Relaxed crystal structures

P3N5 (Imm2), relaxed in r2SCAN+rVV10:
{"group": "Imm2", "cell": {"a": 13.4, "b": 2.619, "c": 4.321}, "sites": [["P", "2a", 0, 0, 0.311], ["P", "4c", 0.3078, 0, 0.5799], ["N", "2b", 0, 0.5, 0.5087], ["N", "4c", 0.8941, 0, 0.0985], ["N", "4c", 0.7259, 0, 0.204]]}

BeCP2 (I-42d), relaxed in r2SCAN+rVV10:
{"group": "I-42d", "cell": {"a": 4.656, "c": 8.939}, "sites": [["Be", "4a", 0, 0, 0], ["C", "4b", 0, 0, 0.5], ["P", "8d", 0.2844, 0.25, 0.125]]}

BP (P63mc), relaxed in r2SCAN+rVV10:
{"group": "P6_3mc", "cell": {"a": 3.198, "c": 15.745}, "sites": [["B", "2a", 0, 0, 0], ["B", "2b", "1/3", "2/3", 0.1679], ["B", "2b", "1/3", "2/3", 0.8339], ["P", "2a", 0, 0, 0.126], ["P", "2b", "1/3", "2/3", 0.2923], ["P", "2b", "1/3", "2/3", 0.9583]]}

BP (R3m), relaxed in r2SCAN+rVV10:
{"group": "R3m", "cell": {"a": 3.192, "c": 23.712}, "sites": [["B", "3a", 0, 0, 0], ["B", "3a", 0, 0, 0.2219], ["B", "3a", 0, 0, 0.777], ["P", "3a", 0, 0, 0.0825], ["P", "3a", 0, 0, 0.3054], ["P", "3a", 0, 0, 0.8606]]}
